Relaxed structures from a DFT study of the Σ3 (112)[1-10] symmetric tilt grain boundary in bcc Ta

They can include metastable forms and reference structures, such as a clean host or a free molecule. Learned potentials proposed many of the starting structures, and made any amorphous part.

One form of the boundary (Ta18), relaxed in r2SCAN:
{"group": "Pnnm", "cell": {"a": 2.862, "b": 24.359, "c": 4.674}, "sites": [["Ta", "2b", 0, 0, 0.5], ["Ta", "4g", 0.007, 0.1648, 0], ["Ta", "4g", 0.1632, 0.5555, 0.5], ["Ta", "4g", 0.1755, 0.389, 0], ["Ta", "4g", 0.1937, 0.7224, 0]]}

One form of the boundary (Ta20), relaxed in r2SCAN:
{"group": "Pnma", "cell": {"a": 27.067, "b": 4.674, "c": 2.862}, "sites": [["Ta", "4c", 0.025, 0.25, 0.6679], ["Ta", "4c", 0.0749, 0.75, 0.0055], ["Ta", "4c", 0.125, 0.25, 0.3433], ["Ta", "4c", 0.1733, 0.75, 0.6748], ["Ta", "4c", 0.225, 0.25, 0.9801]]}

The boundary's supercell (Ta108), relaxed in r2SCAN:
108
Lattice="9.3474 0 0 4.6737 8.5862 0 0 0 24.359" pbc="T T T"
Ta 1.168 0.715 0.881
Ta 5.841 0.715 0.881
Ta 5.842 3.577 0.879
Ta 10.515 3.576 0.88
Ta 5.842 6.439 0.879
Ta 10.515 6.438 0.88
Ta 3.505 2.615 2.229
Ta 8.178 2.615 2.229
Ta 3.505 5.477 2.228
Ta 8.179 5.477 2.229
Ta 8.179 8.339 2.23
Ta 12.852 8.339 2.23
Ta 1.169 1.657 3.581
Ta 5.842 1.658 3.581
Ta 5.842 4.52 3.58
Ta 10.516 4.519 3.58
Ta 5.843 7.382 3.58
Ta 10.516 7.381 3.581
Ta 3.506 0.712 4.896
Ta 8.179 0.713 4.896
Ta 3.505 3.575 4.894
Ta 8.179 3.575 4.894
Ta 3.506 6.438 4.895
Ta 8.18 6.436 4.895
Ta 5.841 2.715 6.297
Ta 10.516 2.715 6.296
Ta 5.843 5.577 6.297
Ta 10.517 5.576 6.296
Ta 5.843 8.439 6.297
Ta 10.516 8.438 6.298
Ta 3.505 1.286 7.643
Ta 8.178 1.285 7.644
Ta 3.505 4.148 7.643
Ta 8.178 4.147 7.643
Ta 8.179 7.009 7.644
Ta 12.853 7.01 7.645
Ta 1.168 2.147 9.045
Ta 5.841 2.146 9.045
Ta 5.842 5.009 9.046
Ta 10.515 5.009 9.046
Ta 5.843 7.871 9.046
Ta 10.516 7.87 9.046
Ta 3.505 0.229 10.36
Ta 8.179 0.229 10.361
Ta 3.505 3.091 10.359
Ta 8.178 3.091 10.359
Ta 3.506 5.953 10.361
Ta 8.179 5.952 10.36
Ta 1.169 1.186 11.711
Ta 5.842 1.186 11.71
Ta 5.842 4.048 11.71
Ta 10.516 4.048 11.71
Ta 5.843 6.91 11.712
Ta 10.516 6.909 11.711
Ta 3.506 2.148 13.059
Ta 8.179 2.148 13.059
Ta 3.506 5.01 13.059
Ta 8.179 5.009 13.059
Ta 8.18 7.872 13.06
Ta 12.853 7.872 13.061
Ta 1.169 0.247 14.409
Ta 5.842 0.247 14.409
Ta 5.842 3.11 14.408
Ta 10.516 3.109 14.408
Ta 5.843 5.972 14.409
Ta 10.516 5.971 14.409
Ta 3.505 1.205 15.76
Ta 8.178 1.204 15.76
Ta 3.505 4.067 15.759
Ta 8.179 4.066 15.759
Ta 8.18 6.929 15.761
Ta 12.853 6.929 15.76
Ta 5.841 2.15 17.074
Ta 10.516 2.148 17.075
Ta 5.843 5.011 17.074
Ta 10.516 5.011 17.074
Ta 5.842 7.873 17.075
Ta 10.516 7.874 17.075
Ta 3.505 0.148 18.477
Ta 8.178 0.147 18.477
Ta 3.505 3.01 18.476
Ta 8.179 3.009 18.476
Ta 3.505 5.871 18.476
Ta 8.18 5.871 18.476
Ta 1.168 1.576 19.824
Ta 5.842 1.577 19.823
Ta 5.843 4.439 19.822
Ta 10.516 4.438 19.823
Ta 5.843 7.301 19.823
Ta 10.516 7.3 19.822
Ta 3.505 0.716 21.226
Ta 8.178 0.715 21.226
Ta 3.506 3.578 21.225
Ta 8.179 3.578 21.225
Ta 3.505 6.439 21.224
Ta 8.18 6.44 21.224
Ta 5.842 2.634 22.54
Ta 10.516 2.633 22.54
Ta 5.843 5.496 22.538
Ta 10.516 5.495 22.539
Ta 5.842 8.357 22.54
Ta 10.516 8.357 22.54
Ta 3.505 1.677 23.891
Ta 8.178 1.676 23.891
Ta 3.505 4.539 23.89
Ta 8.179 4.538 23.89
Ta 8.179 7.4 23.89
Ta 12.852 7.4 23.89

The cleaved cell (Ta18, net moment 1.7 μB), relaxed in r2SCAN:
18
Lattice="4.6737 0 0 0 2.8621 0 0 0 37.359" pbc="T T F"
Ta 1.166 0.046 7.37
Ta 3.502 1.231 8.515
Ta 1.166 2.1 9.892
Ta 3.502 0.207 11.248
Ta 1.166 1.191 12.576
Ta 3.502 2.152 13.936
Ta 1.166 0.261 15.292
Ta 3.502 1.242 16.64
Ta 1.166 2.197 17.954
Ta 3.502 0.194 19.354
Ta 1.166 1.617 20.704
Ta 3.502 0.731 22.099
Ta 1.166 2.642 23.415
Ta 3.502 1.669 24.778
Ta 1.166 0.674 26.107
Ta 3.502 2.57 27.47
Ta 1.166 1.686 28.832
Ta 3.502 0.526 29.989
